Relaxed structures: WOBr3

In WOBr3, every Br atom was replaced by Cl or I. Each began in the structure of WOBr3, and the atoms and the lattice relaxed within its symmetry.

WOBr3 (C2/m), relaxed in r2SCAN+rVV10 (VASP):
{"group": "C2/m", "cell": {"a": 13.097, "b": 3.77, "c": 11.321, "beta": 117.23}, "sites": [["Br", "4i", 0.1008, 0, 0.3968], ["Br", "4i", 0.1038, 0, 0.9539], ["Br", "4i", 0.1712, 0.5, 0.7078], ["O", "4i", 0.1155, 0.5, 0.1859], ["W", "4i", 0.1215, 0, 0.1948]]}

WOBr3 (C2/m), relaxed in rev-vdW-DF2 (VASP):
{"group": "C2/m", "cell": {"a": 13.14, "b": 3.793, "c": 11.33, "beta": 117.41}, "sites": [["Br", "4i", 0.1012, 0, 0.3981], ["Br", "4i", 0.1035, 0, 0.9534], ["Br", "4i", 0.1701, 0.5, 0.7084], ["O", "4i", 0.1172, 0.5, 0.1882], ["W", "4i", 0.1218, 0, 0.1951]]}

WOCl3 (C2/m), relaxed in r2SCAN+rVV10 (VASP):
{"group": "C2/m", "cell": {"a": 12.17, "b": 3.768, "c": 10.606, "beta": 117.3}, "sites": [["Cl", "4i", 0.1025, 0, 0.9541], ["Cl", "4i", 0.1036, 0, 0.3999], ["Cl", "4i", 0.1663, 0.5, 0.7092], ["O", "4i", 0.1194, 0.5, 0.1903], ["W", "4i", 0.1253, 0, 0.1992]]}

WOCl3 (C2/m), relaxed in rev-vdW-DF2 (VASP):
{"group": "C2/m", "cell": {"a": 12.255, "b": 3.791, "c": 10.63, "beta": 117.5}, "sites": [["Cl", "4i", 0.1017, 0, 0.9537], ["Cl", "4i", 0.1033, 0, 0.4001], ["Cl", "4i", 0.1666, 0.5, 0.7108], ["O", "4i", 0.1206, 0.5, 0.1922], ["W", "4i", 0.1253, 0, 0.1992]]}

WOI3 (C2/m), relaxed in rev-vdW-DF2 (VASP):
{"group": "C2/m", "cell": {"a": 14.24, "b": 3.811, "c": 12.322, "beta": 117.65}, "sites": [["I", "4i", 0.1034, 0, 0.3973], ["I", "4i", 0.104, 0, 0.9539], ["I", "4i", 0.1699, 0.5, 0.7066], ["O", "4i", 0.1159, 0.5, 0.1852], ["W", "4i", 0.1201, 0, 0.191]]}

WOI3 (C2/m), held on the lattice of WOBr3, relaxed in r2SCAN+rVV10 (VASP):
{"group": "C2/m", "cell": {"a": 13.094, "b": 3.77, "c": 11.321, "beta": 117.18}, "sites": [["I", "4i", 0.1107, 0, 0.9478], ["I", "4i", 0.1118, 0, 0.4193], ["I", "4i", 0.1504, 0.5, 0.7002], ["O", "4i", 0.122, 0.5, 0.1915], ["W", "4i", 0.1269, 0, 0.1977]]}

WOI3 (C2/m), held on the lattice of WOBr3, relaxed in rev-vdW-DF2 (VASP):
{"group": "C2/m", "cell": {"a": 13.139, "b": 3.793, "c": 11.329, "beta": 117.4}, "sites": [["I", "4i", 0.111, 0, 0.9469], ["I", "4i", 0.1129, 0, 0.421], ["I", "4i", 0.1488, 0.5, 0.6997], ["O", "4i", 0.1234, 0.5, 0.1929], ["W", "4i", 0.1272, 0, 0.1977]]}
